Relaxed surfaces of In2BiTe (R-3m)

Miller indices refer to the conventional cell with roughly a = 4.4 Å, c = 22.5 Å. A slab's termination, or an adsorbate's site, needn't be the most stable one. Unless it was free, the lattice is the bulk crystal's, which may come from another functional.

A (10-14) slab (5 Bi, 10 In and 5 Te atoms), relaxed in r2SCAN+rVV10:
20
Lattice="4.3555 0 0 0 8.8222 0 0 0 26.8907" pbc="T T F"
Bi 2.178 2.256 6.858
In 0 0.084 7.344
Te 2.178 6.715 7.255
In 0 4.421 7.438
In 2.178 2.328 9.93
In 2.178 6.678 10.306
Te 0 0.111 10.351
Bi 0 4.447 10.426
In 0 0.09 13.431
Te 2.178 2.261 13.445
Bi 2.178 6.672 13.445
In 0 4.432 13.46
Bi 0 0.075 16.464
Te 0 4.411 16.539
In 2.178 6.666 16.584
In 2.178 2.193 16.961
In 0 0.101 19.453
In 0 4.438 19.547
Te 2.178 6.629 19.635
Bi 2.178 2.265 20.032

A (10-17) slab (7 Bi, 14 In and 7 Te atoms), relaxed in r2SCAN+rVV10 with the first 12 atoms held:
28
Lattice="4.3555 0 0 -2.1777 11.4018 0 0 0 30.6693" pbc="T T F"
In 0 9.299 12.026
Te 2.178 7.157 12.649
In 0 5.015 13.272
Bi 2.178 2.912 13.848
In 0 0.808 14.424
Te 0 10.068 15.047
In 2.178 7.927 15.669
Bi 0 5.823 16.246
In 2.178 3.72 16.822
Te 0 1.578 17.445
In 0 10.838 18.067
Bi 2.178 8.735 18.643
In -0.006 3.382 7.19
Te 2.172 1.239 7.896
In 2.172 10.561 8.692
Bi -0.006 8.402 8.918
In 2.173 6.454 9.735
Te -0.005 4.327 10.23
In 2.177 2.102 10.792
Bi 0 0.027 11.547
In 0.001 6.717 19.276
Te 2.181 4.423 19.75
In 0.003 2.532 20.158
Bi 0.01 11.12 21.309
In 2.183 8.762 21.777
Te 0.006 6.682 22.333
Bi 0.011 1.363 22.753
In 2.185 4.448 22.878

A (1 0 -1 10) slab (7 Bi, 14 In and 7 Te atoms), relaxed in r2SCAN+rVV10 with the first 10 atoms held:
28
Lattice="4.3555 0 0 0 14.5129 0 0 0 27.6996" pbc="T T F"
Bi 0 0 11.966
Te 2.178 7.256 11.966
In 0 5.247 12.934
In 2.178 12.534 12.882
Bi 2.178 3.268 13.85
Te 0 10.524 13.85
In 0 1.289 14.765
In 2.178 8.515 14.818
Bi 0 6.536 15.734
Te 2.178 13.792 15.734
In 0 3.388 7.143
Te 2.178 1.306 8.024
Bi 0 9.795 8.426
In 0 13.847 8.945
In 2.178 6.25 8.963
Bi 2.178 11.566 9.7
Te 0 4.238 10.127
In 2.178 2.099 10.946
In 0 9.103 11.206
In 0 11.945 16.493
In 2.178 4.437 16.753
Te 0 2.298 17.572
Bi 2.178 9.482 17.999
In 2.178 0.286 18.737
In 0 7.202 18.755
Bi 0 11.254 19.273
Te 2.178 5.23 19.675
In 0 3.148 20.557

A (01-12) slab (4 Bi, 8 In and 4 Te atoms), relaxed in r2SCAN+rVV10 with the first 8 atoms held:
16
Lattice="4.3555 0 0 0 7.6721 0 0 0 26.9425" pbc="T T F"
In 0 0.035 10.794
In 2.178 3.928 10.813
Te 2.178 1.363 12.585
Bi 0 5.199 12.585
In 0 2.692 14.377
In 2.178 6.471 14.357
Te 0 0.127 16.149
Bi 2.178 3.963 16.149
In 2.178 1.392 7.179
In 0 5.041 7.247
Bi 2.178 6.442 8.966
Te 0 2.526 9.148
In 2.178 1.413 17.733
Bi 0 3.666 18.424
In 0 6.459 18.876
Te 2.178 0.002 20.268
